Relaxed structures: P42/nmc ZrO2(001) on Ia-3 Sc2O3(100)

8 cells of ZrO2(001) on 1 of Sc2O3(100), with [1-10] along [001]; the film is strained by −3.2% and −3.2% in the plane and +1.7% along its normal. The learned potential PET-MAD placed the film on the substrate, for up to three pairs of terminations. DFT then relaxed up to 6 Å on each side of the interface, with the rest of the substrate held and the rest of the film rigid, and the same atoms of each slab alone.

The strained slab of P42/nmc ZrO2(001) alone (112 O and 56 Zr atoms), relaxed in r2SCAN+rVV10:
168
Lattice="9.8413 0 0 0 9.8413 0 0 0 32" pbc="T T F"
O 5.989 1.058 7.002
O 1.386 1.379 7.003
O 8.451 3.519 7.003
O 3.845 3.842 7.002
O 1.067 5.979 7.003
O 6.307 6.298 7.004
O 3.529 8.44 7.005
O 8.77 8.759 7.002
Zr 0.168 0.157 7.989
Zr 7.209 2.277 7.986
Zr 2.628 2.619 7.986
Zr 9.669 4.737 7.99
Zr 5.088 5.078 7.99
Zr 2.287 7.197 7.987
Zr 7.55 7.539 7.985
Zr 4.749 9.659 7.99
O 3.689 1.221 8.973
O 8.61 1.22 8.974
O 1.231 3.678 8.975
O 6.151 3.678 8.972
O 3.689 6.143 8.976
O 8.608 6.139 8.974
O 1.232 8.599 8.974
O 6.153 8.599 8.973
O 1.206 1.195 9.697
O 6.169 1.237 9.695
O 3.67 3.66 9.695
O 8.632 3.7 9.697
O 6.126 6.115 9.697
O 1.248 6.158 9.695
O 3.715 8.625 9.699
O 8.591 8.579 9.694
Zr 4.908 2.436 10.705
Zr 9.828 2.437 10.706
Zr 2.448 4.897 10.705
Zr 7.369 4.897 10.705
Zr 4.907 7.357 10.706
Zr 9.829 7.357 10.706
Zr 2.447 9.818 10.706
Zr 7.369 9.817 10.704
O 3.678 1.208 11.747
O 8.599 1.207 11.747
O 1.219 3.668 11.747
O 6.139 3.668 11.746
O 3.678 6.128 11.748
O 8.599 6.128 11.747
O 1.219 8.588 11.747
O 6.14 8.588 11.747
O 1.218 1.208 12.317
O 6.137 1.206 12.316
O 3.679 3.668 12.316
O 8.598 3.666 12.317
O 1.217 6.127 12.316
O 6.139 6.128 12.317
O 3.677 8.588 12.317
O 8.6 8.589 12.316
Zr 2.448 2.437 13.367
Zr 7.368 2.437 13.367
Zr 4.908 4.897 13.367
Zr 9.829 4.897 13.367
Zr 2.448 7.357 13.367
Zr 7.368 7.357 13.367
Zr 4.908 9.818 13.367
Zr 9.829 9.818 13.367
O 3.68 1.209 14.438
O 8.601 1.209 14.438
O 1.22 3.67 14.438
O 6.141 3.67 14.438
O 3.68 6.13 14.438
O 8.601 6.13 14.438
O 1.22 8.59 14.438
O 6.141 8.59 14.438
O 1.221 1.21 14.941
O 6.142 1.21 14.941
O 3.682 3.67 14.941
O 8.602 3.67 14.941
O 1.221 6.13 14.941
O 6.142 6.13 14.941
O 3.682 8.591 14.941
O 8.602 8.591 14.941
Zr 4.908 2.437 16.012
Zr 9.829 2.437 16.012
Zr 2.448 4.897 16.012
Zr 7.368 4.897 16.012
Zr 4.908 7.358 16.012
Zr 9.829 7.358 16.012
Zr 2.448 9.818 16.012
Zr 7.368 9.818 16.012
O 3.68 1.207 17.084
O 8.6 1.207 17.084
O 1.219 3.667 17.084
O 6.14 3.667 17.084
O 3.68 6.127 17.084
O 8.6 6.127 17.084
O 1.219 8.588 17.084
O 6.14 8.588 17.084
O 1.218 1.207 17.585
O 6.138 1.207 17.585
O 3.678 3.667 17.585
O 8.599 3.667 17.585
O 1.218 6.128 17.585
O 6.138 6.128 17.585
O 3.678 8.588 17.585
O 8.599 8.588 17.585
Zr 2.448 2.437 18.655
Zr 7.368 2.437 18.655
Zr 4.908 4.897 18.655
Zr 9.829 4.897 18.655
Zr 2.448 7.357 18.655
Zr 7.368 7.357 18.655
Zr 4.908 9.818 18.655
Zr 9.829 9.818 18.655
O 3.684 1.213 19.703
O 8.604 1.213 19.703
O 1.224 3.673 19.703
O 6.144 3.673 19.703
O 3.684 6.133 19.703
O 8.604 6.133 19.703
O 1.224 8.594 19.703
O 6.144 8.594 19.703
O 1.223 1.212 20.272
O 6.144 1.212 20.272
O 3.684 3.672 20.272
O 8.604 3.672 20.272
O 1.223 6.132 20.272
O 6.144 6.132 20.272
O 3.684 8.593 20.272
O 8.604 8.593 20.272
Zr 4.906 2.436 21.316
Zr 9.826 2.436 21.316
Zr 2.445 4.896 21.316
Zr 7.366 4.896 21.316
Zr 4.906 7.357 21.316
Zr 9.826 7.357 21.316
Zr 2.445 9.817 21.316
Zr 7.366 9.817 21.316
O 3.686 1.198 22.333
O 8.607 1.198 22.333
O 1.226 3.658 22.333
O 6.147 3.658 22.333
O 3.686 6.118 22.333
O 8.607 6.118 22.333
O 1.226 8.579 22.333
O 6.147 8.579 22.333
O 1.227 1.197 23.014
O 6.147 1.197 23.014
O 3.687 3.657 23.014
O 8.608 3.657 23.014
O 1.227 6.118 23.014
O 6.147 6.118 23.014
O 3.687 8.578 23.014
O 8.608 8.578 23.014
Zr 2.456 2.428 24.006
Zr 7.376 2.428 24.006
Zr 4.916 4.888 24.006
Zr 9.837 4.888 24.006
Zr 2.456 7.349 24.006
Zr 7.376 7.349 24.006
Zr 4.916 9.809 24.006
Zr 9.837 9.809 24.006
O 3.688 1.2 25.005
O 8.608 1.2 25.005
O 1.228 3.661 25.005
O 6.148 3.661 25.005
O 3.688 6.121 25.005
O 8.608 6.121 25.005
O 1.228 8.581 25.005
O 6.148 8.581 25.005

The interface (208 O, 64 Sc and 56 Zr atoms), relaxed in r2SCAN+rVV10:
328
Lattice="9.8413 0 0 0 9.8413 0 0 0 53.76" pbc="T T F"
O 8.388 6.138 6.84
Sc 4.569 7.184 8.031
Sc 9.37 7.322 8.004
Sc 7.641 4.934 8.218
Sc 2.415 0.118 8.359
O 1.343 8.156 8.552
O 3.66 1.528 8.846
O 6.145 6.564 8.823
O 8.879 3.501 8.909
O 3.496 5.941 8.941
O 6.584 0.968 9.038
O 8.446 8.693 9.002
O 3.908 8.7 9.056
O 6.215 3.91 9.3
O 1.175 1.056 9.457
O 8.749 6.106 9.498
Sc 7.415 2.397 10.012
Sc 5.095 0.454 10.051
Sc 5.031 5.153 10.243
Sc 2.434 7.289 10.233
Sc 2.573 2.319 10.341
Sc 7.355 7.495 10.305
Sc 9.763 9.535 10.292
Sc 9.694 4.529 10.402
O 8.801 1.177 11.217
O 3.891 3.724 11.185
O 1.097 6.072 11.155
O 5.934 8.697 11.184
O 1.197 3.401 11.513
O 6.449 6.015 11.536
O 1.532 8.728 11.463
O 3.427 1.044 11.552
O 6.106 1.559 11.613
O 8.313 3.835 11.598
O 3.746 6.428 11.606
O 8.649 8.365 11.697
Sc 7.33 0.061 12.348
Sc 2.495 4.914 12.334
Sc 4.619 2.433 12.698
Sc 9.478 2.442 12.7
Sc 0.35 7.385 12.697
Sc 5.262 7.389 12.679
Sc 2.473 9.826 13.034
Sc 7.369 4.925 13.057
O 1.17 1.522 13.751
O 6.091 3.399 13.751
O 8.671 6.442 13.751
O 3.75 8.32 13.751
O 8.32 1.066 13.855
O 3.399 3.855 13.855
O 1.522 5.987 13.855
O 6.442 8.775 13.855
O 3.855 1.17 14.206
O 8.775 3.75 14.206
O 5.987 6.091 14.206
O 1.066 8.671 14.206
Sc 0 0.351 15.145
Sc 2.46 2.46 15.145
Sc 7.381 2.46 15.145
Sc 4.921 4.57 15.145
Sc 0 5.272 15.145
Sc 2.46 7.381 15.145
Sc 7.381 7.381 15.145
Sc 4.921 9.49 15.145
O 5.987 1.17 16.084
O 1.066 3.75 16.084
O 3.855 6.091 16.084
O 8.775 8.671 16.084
O 1.522 1.066 16.435
O 6.442 3.855 16.435
O 8.32 5.987 16.435
O 3.399 8.775 16.435
O 8.671 1.522 16.539
O 3.75 3.399 16.539
O 1.17 6.442 16.539
O 6.091 8.32 16.539
Sc 7.381 0 17.254
Sc 2.46 4.921 17.254
Sc 0.351 2.46 17.605
Sc 5.272 2.46 17.605
Sc 4.57 7.381 17.605
Sc 9.49 7.381 17.605
Sc 2.46 0 17.956
Sc 7.381 4.921 17.956
O 3.75 1.522 18.671
O 8.671 3.399 18.671
O 6.091 6.442 18.671
O 1.17 8.32 18.671
O 6.442 1.066 18.776
O 1.522 3.855 18.776
O 3.399 5.987 18.776
O 8.32 8.775 18.776
O 1.066 1.17 19.127
O 5.987 3.75 19.127
O 8.775 6.091 19.127
O 3.855 8.671 19.127
Sc 4.921 0.351 20.066
Sc 2.46 2.46 20.066
Sc 7.381 2.46 20.066
Sc 0 4.57 20.066
Sc 4.921 5.272 20.066
Sc 2.46 7.381 20.066
Sc 7.381 7.381 20.066
Sc 0 9.49 20.066
O 8.775 1.17 21.005
O 3.855 3.75 21.005
O 1.066 6.091 21.005
O 5.987 8.671 21.005
O 3.399 1.066 21.356
O 8.32 3.855 21.356
O 6.442 5.987 21.356
O 1.522 8.775 21.356
O 6.091 1.522 21.46
O 1.17 3.399 21.46
O 3.75 6.442 21.46
O 8.671 8.32 21.46
Sc 2.481 4.903 22.142
Sc 7.366 0.017 22.18
Sc 4.576 2.441 22.525
Sc 9.489 2.452 22.505
Sc 0.351 7.404 22.515
Sc 5.24 7.383 22.544
Sc 7.376 4.934 22.887
Sc 2.497 9.799 22.875
O 1.193 1.471 23.465
O 6.104 3.411 23.56
O 3.414 3.828 23.643
O 1.547 5.999 23.615
O 8.307 1.094 23.676
O 8.662 6.454 23.724
O 3.748 8.284 23.719
O 6.371 8.807 23.72
O 8.767 3.754 24.041
O 5.991 6.108 24.034
O 1.072 8.659 24.01
O 3.907 1.098 24.052
Sc 0.145 5.277 24.816
Sc 0.03 0.337 24.921
Sc 2.496 2.37 24.883
Sc 7.381 2.483 24.954
Sc 4.918 4.582 24.96
Sc 7.284 7.539 24.954
Sc 2.394 7.374 25.069
Sc 4.84 9.385 25.199
O 8.649 8.793 25.732
O 1.139 3.761 25.753
O 3.736 5.968 25.818
O 6.02 1.102 25.977
O 1.452 1.143 26.109
O 6.407 3.816 26.249
O 1.042 6.352 26.229
O 3.763 3.245 26.277
O 8.649 1.623 26.42
O 6.164 8.344 26.456
O 3.254 8.6 26.561
Sc 2.435 4.942 26.862
Sc 7.495 9.781 26.984
Sc 0.444 2.489 27.167
Sc 5.338 2.544 27.24
O 1.879 3.66 28.394
Zr 3.172 7.998 28.441
O 2.26 6.139 28.649
O 8.539 8.906 28.698
O 3.942 0.552 28.786
O 1.08 1.333 28.76
O 6.721 1.499 28.804
O 9.239 3.801 28.77
O 7.019 5.792 28.791
O 4.538 3.553 28.94
O 4.759 7.194 29.387
Zr 2.78 2.227 29.505
Zr 0.938 5.008 29.747
Zr 5.334 5.248 29.692
Zr 7.726 7.339 29.761
O 1.766 8.551 29.783
Zr 0.241 9.735 29.772
Zr 7.971 2.809 29.868
Zr 5.449 0.445 30.131
O 9.298 6.4 30.507
O 9.029 1.427 30.883
O 6.705 3.961 30.89
O 6.735 8.871 30.872
O 1.975 3.655 30.964
O 4.118 1.765 31.093
O 1.67 1.062 31.313
O 1.828 6.239 31.372
O 6.614 6.39 31.402
O 4.247 8.973 31.44
O 9.243 3.938 31.453
O 4.434 4.609 31.504
O 9.246 8.837 31.493
O 6.579 1.512 31.564
Zr 0.614 2.535 32.306
Zr 5.322 2.942 32.364
Zr 0.589 7.488 32.355
Zr 7.931 0.26 32.529
Zr 7.884 5.073 32.498
Zr 5.464 7.695 32.456
Zr 3.103 0.316 32.589
Zr 2.86 5.108 32.625
O 9.121 6.434 33.411
O 1.783 8.768 33.373
O 9.229 1.51 33.545
O 4.165 6.49 33.481
O 4.347 1.564 33.628
O 1.639 3.82 33.607
O 6.635 3.881 33.583
O 6.669 8.802 33.551
O 1.857 1.38 34.049
O 6.839 1.326 34.145
O 4.14 3.995 34.055
O 9.013 4.056 34.115
O 6.686 6.348 34.068
O 1.747 6.353 34.069
O 4.182 8.908 34.092
O 9.113 8.888 34.109
Zr 0.53 0.232 35.138
Zr 5.45 0.232 35.138
Zr 2.99 2.693 35.138
Zr 7.911 2.693 35.138
Zr 0.53 5.153 35.138
Zr 5.45 5.153 35.138
Zr 2.99 7.613 35.138
Zr 7.911 7.613 35.138
O 4.223 1.466 36.209
O 9.143 1.466 36.209
O 1.762 3.926 36.209
O 6.683 3.926 36.209
O 4.223 6.386 36.209
O 9.143 6.386 36.209
O 1.762 8.847 36.209
O 6.683 8.847 36.209
O 1.764 1.466 36.712
O 6.684 1.466 36.712
O 4.224 3.926 36.712
O 9.145 3.926 36.712
O 1.764 6.386 36.712
O 6.684 6.386 36.712
O 4.224 8.847 36.712
O 9.145 8.847 36.712
Zr 2.99 0.233 37.783
Zr 7.911 0.233 37.783
Zr 0.53 2.693 37.783
Zr 5.45 2.693 37.783
Zr 2.99 5.154 37.783
Zr 7.911 5.154 37.783
Zr 0.53 7.614 37.783
Zr 5.45 7.614 37.783
O 4.222 1.463 38.855
O 9.143 1.463 38.855
O 1.762 3.923 38.855
O 6.682 3.923 38.855
O 4.222 6.384 38.855
O 9.143 6.384 38.855
O 1.762 8.844 38.855
O 6.682 8.844 38.855
O 1.76 1.463 39.356
O 6.681 1.463 39.356
O 4.22 3.924 39.356
O 9.141 3.924 39.356
O 1.76 6.384 39.356
O 6.681 6.384 39.356
O 4.22 8.844 39.356
O 9.141 8.844 39.356
Zr 0.53 0.232 40.426
Zr 5.45 0.232 40.426
Zr 2.99 2.693 40.426
Zr 7.911 2.693 40.426
Zr 0.53 5.153 40.426
Zr 5.45 5.153 40.426
Zr 2.99 7.613 40.426
Zr 7.911 7.613 40.426
O 4.226 1.469 41.474
O 9.147 1.469 41.474
O 1.766 3.929 41.474
O 6.687 3.929 41.474
O 4.226 6.39 41.474
O 9.147 6.39 41.474
O 1.766 8.85 41.474
O 6.687 8.85 41.474
O 1.766 1.468 42.044
O 6.686 1.468 42.044
O 4.226 3.928 42.044
O 9.147 3.928 42.044
O 1.766 6.389 42.044
O 6.686 6.389 42.044
O 4.226 8.849 42.044
O 9.147 8.849 42.044
Zr 2.988 0.232 43.087
Zr 7.908 0.232 43.087
Zr 0.527 2.692 43.087
Zr 5.448 2.692 43.087
Zr 2.988 5.153 43.087
Zr 7.908 5.153 43.087
Zr 0.527 7.613 43.087
Zr 5.448 7.613 43.087
O 4.229 1.454 44.105
O 9.149 1.454 44.105
O 1.768 3.914 44.105
O 6.689 3.914 44.105
O 4.229 6.374 44.105
O 9.149 6.374 44.105
O 1.768 8.835 44.105
O 6.689 8.835 44.105
O 1.769 1.453 44.785
O 6.69 1.453 44.785
O 4.23 3.914 44.785
O 9.15 3.914 44.785
O 1.769 6.374 44.785
O 6.69 6.374 44.785
O 4.23 8.834 44.785
O 9.15 8.834 44.785
Zr 0.538 0.224 45.778
Zr 5.459 0.224 45.778
Zr 2.998 2.684 45.778
Zr 7.919 2.684 45.778
Zr 0.538 5.144 45.778
Zr 5.459 5.144 45.778
Zr 2.998 7.605 45.778
Zr 7.919 7.605 45.778
O 4.23 1.457 46.776
O 9.151 1.457 46.776
O 1.77 3.917 46.776
O 6.691 3.917 46.776
O 4.23 6.377 46.776
O 9.151 6.377 46.776
O 1.77 8.838 46.776
O 6.691 8.838 46.776
